Relaxed crystal structures

Zr8ON2 (C2/m), relaxed in r2SCAN:
{"group": "C2/m", "cell": {"a": 11.271, "b": 6.58, "c": 5.233, "beta": 89.79}, "sites": [["Zr", "4i", 0.1645, 0, 0.2354], ["Zr", "4i", 0.6681, 0, 0.2383], ["Zr", "8j", 0.4093, 0.2575, 0.2585], ["N", "4e", 0.25, 0.25, 0], ["O", "2c", 0, 0, 0.5]]}

Zr4AlN2 (P63/mmc), relaxed in PBEsol:
{"group": "P6_3/mmc", "cell": {"a": 3.239, "c": 24.746}, "sites": [["Zr", "4f", "1/3", "2/3", 0.0549], ["Zr", "4f", "2/3", "1/3", 0.1565], ["N", "4e", 0, 0, 0.1058], ["Al", "2c", "1/3", "2/3", 0.25]]}

Zr4AlN2 (Cmcm), relaxed in r2SCAN:
{"group": "Cmcm", "cell": {"a": 3.284, "b": 5.619, "c": 24.884}, "sites": [["Zr", "8f", 0, 0.2977, 0.0545], ["Zr", "8f", 0, 0.6319, 0.1568], ["N", "8f", 0, 0.965, 0.1059], ["Al", "4c", 0, 0.2958, 0.25]]}
